Relaxed surfaces of Cu2Ga2SeS3 (C2)

Miller indices refer to the conventional cell with roughly a = 12.1 Å, b = 5.4 Å, c = 5.4 Å, beta = 116.7°. A slab's termination, or an adsorbate's site, needn't be the most stable one. Unless it was free, the lattice is the bulk crystal's, which may come from another functional.

A (11-1) slab (6 Cu, 6 Ga, 9 S and 3 Se atoms), relaxed in r2SCAN with the first 8 atoms held:
24
Lattice="6.5417 0 0 -2.121 6.2076 0 0 0 23.7414" pbc="T T F"
S 4.892 2.256 10.931
S 0.575 5.373 10.913
Ga 2.742 6.155 10.88
Cu 0.481 3.084 11.032
S 1.629 2.254 12.827
Ga 3.808 2.986 12.83
Cu -0.386 6.178 12.827
Se 3.859 5.386 12.861
S 4.83 2.252 6.829
S 0.498 5.392 7.141
Cu 4.601 0.205 7.627
Ga 0.073 3.217 7.6
Cu 4.12 3.019 8.848
S 3.86 5.341 9.033
Ga -0.529 6.156 9.022
Se 1.722 2.337 9.055
S 4.945 2.205 14.679
Ga 0.552 3.074 14.713
S 0.641 5.382 14.731
Cu 2.877 6.105 15.037
Ga 1.179 0.027 16.111
Cu 3.646 3.312 16.089
Se 1.576 2.288 16.733
S 3.819 5.319 16.946

A (101) slab (12 Cu, 12 Ga, 18 S and 6 Se atoms), relaxed in r2SCAN:
48
Lattice="5.3802 0 0 0 15.1375 0 0 0 23.7099" pbc="T T F"
S 1.239 9.548 6.811
Se 1.213 13.35 6.839
S 1.342 5.768 6.919
S 1.275 2.06 7.162
Cu 2.302 0.126 7.633
Ga 2.215 7.773 7.55
Cu 2.283 11.355 7.566
Ga 2.272 3.945 7.809
Cu 0.252 9.716 8.848
Cu 0.158 5.705 8.893
Ga 0.041 13.323 8.851
Ga 5.305 1.883 9.012
Se 4.082 7.696 9.009
S 4.042 11.436 8.969
S 4.006 0.046 9.05
S 4.11 3.91 9.072
Ga 2.662 11.502 10.804
Se 1.362 2.005 10.938
Cu 2.738 3.996 10.91
S 1.363 5.843 10.873
S 1.334 9.583 10.883
S 1.29 13.337 10.854
Cu 2.731 15.11 10.946
Ga 2.69 7.741 10.984
Ga 0 5.772 12.726
S 4.024 3.93 12.827
S 4.053 7.67 12.836
Cu 0.048 9.517 12.799
Se 4.052 11.508 12.772
Cu 0.041 13.541 12.764
S 3.98 0.176 12.856
Ga 5.352 2.011 12.906
S 1.42 9.603 14.638
S 1.352 2.077 14.741
Se 1.392 5.817 14.701
Ga 2.615 11.63 14.697
S 1.316 13.467 14.66
Cu 2.848 7.808 14.816
Ga 2.731 0.19 14.859
Cu 2.942 3.797 14.862
Ga 4.962 9.569 15.901
Cu 4.973 2.158 16.144
Cu 4.992 13.388 16.077
Ga 4.905 5.74 16.16
S 3.965 11.453 16.548
S 4.032 7.745 16.79
Se 3.903 0.163 16.871
S 3.929 3.965 16.899

A (11-1) slab (6 Cu, 6 Ga, 9 S and 3 Se atoms), relaxed in r2SCAN with the first 8 atoms held:
24
Lattice="6.5417 0 0 -2.121 6.2076 0 0 0 23.7771" pbc="T T F"
S 1.629 2.254 10.88
Ga 3.808 2.986 10.884
Se 3.859 5.386 10.915
Cu -0.386 6.178 10.881
Ga 0.534 3.035 12.745
S 4.908 2.252 12.777
S 0.563 5.344 12.795
Cu 2.694 6.171 12.897
Se 1.605 2.35 6.692
S 3.819 5.419 7.098
Ga 1.32 0.281 7.629
Cu 3.542 3.246 7.618
Cu 0.652 2.89 8.85
Ga 2.69 6.143 8.933
S 4.938 2.237 9.024
S 0.564 5.287 8.983
Se 1.689 2.255 14.696
S 3.831 5.249 14.698
Ga -0.568 6.063 14.688
Cu 4.085 2.887 14.859
Ga 4.593 0.246 16.049
Cu 0.1 3.228 16.154
S 0.533 5.395 16.568
S 4.845 2.234 16.901

A (110) slab (6 Cu, 6 Ga, 9 S and 3 Se atoms), relaxed in r2SCAN with the first 10 atoms held:
24
Lattice="5.3974 0 0 -2.6765 5.9691 0 0 0 27.9567" pbc="T T F"
Se 2.721 1.74 11.281
Cu 1.466 5.829 11.873
S 0.02 4.141 12.44
Cu 1.299 2.379 13.145
S 0.022 0.549 13.639
Ga -1.342 4.719 14.207
S 2.745 2.925 14.84
Ga 4.107 1.161 15.425
Se 0.044 5.284 16.084
Cu 1.466 3.405 16.676
S 2.433 0.492 7.421
Cu 4.005 1.828 7.91
Cu 1.094 5.137 8.617
S 0.111 3.031 8.847
Ga 1.424 1.146 9.321
S 2.776 5.362 10.046
Ga -1.284 3.572 10.623
S 0.015 1.713 17.248
Cu -1.341 5.957 17.987
S 2.812 4.076 18.392
Ga 4.079 2.214 19.084
S 2.707 0.516 19.734
Ga 1.044 4.508 19.692
Se 0.024 2.853 20.927

A (20-1) slab (6 Cu, 6 Ga, 9 S and 3 Se atoms), relaxed in r2SCAN with the first 8 atoms held:
24
Lattice="5.3802 0 0 2.6901 5.983 0 0 0 27.8422" pbc="T T F"
S 3.957 1.147 11.877
Ga 5.274 5.362 12.446
Se 6.695 3.529 13.066
Ga 5.274 1.695 13.686
S 3.957 5.911 14.255
Cu 2.69 4.139 14.974
S 3.956 2.301 15.47
Cu 2.69 0.464 15.965
S 3.933 3.61 7.154
Se 6.759 5.943 8.049
Ga 2.954 1.999 8.255
Ga 5.285 4.235 8.824
S 1.173 2.38 9.542
Cu 5.272 0.543 10.081
S 3.973 4.784 10.654
Cu 2.705 2.935 11.137
S 6.654 4.682 16.673
Ga 5.297 2.918 17.235
Se 1.284 1.043 17.88
Ga 2.477 5.231 18.585
S 3.885 3.405 19.02
Cu 3.034 1.316 19.43
Cu 5.357 4.593 20.012
S 6.962 5.855 20.559

A (001) slab (6 Cu, 6 Ga, 9 S and 3 Se atoms), relaxed in r2SCAN with the first 10 atoms held:
24
Lattice="5.3802 0 0 2.6901 5.963 0 0 0 28.0299" pbc="T T F"
Cu 5.38 4.322 11.314
S 1.267 0.054 11.893
Ga 2.584 1.838 12.521
S 6.646 3.634 13.088
Ga 2.584 5.43 13.655
S 3.957 1.25 14.283
Cu 5.38 2.946 14.863
Se 4.005 4.845 15.5
Cu 2.69 0.781 16.137
S 1.267 2.477 16.716
S 3.949 3.65 7.123
S 1.247 1.256 8.115
Ga 4.925 5.239 8.261
Ga 2.601 2.963 8.774
S 6.725 4.808 9.527
Cu 5.48 0.582 9.966
Se 3.998 2.411 10.674
Ga 2.571 4.255 17.331
S 3.992 0.132 17.901
Ga 5.391 1.875 18.583
S 4.043 3.741 19.053
Cu 5.029 5.837 19.347
Cu 2.599 2.543 20.074
Se 0.925 1.199 20.68
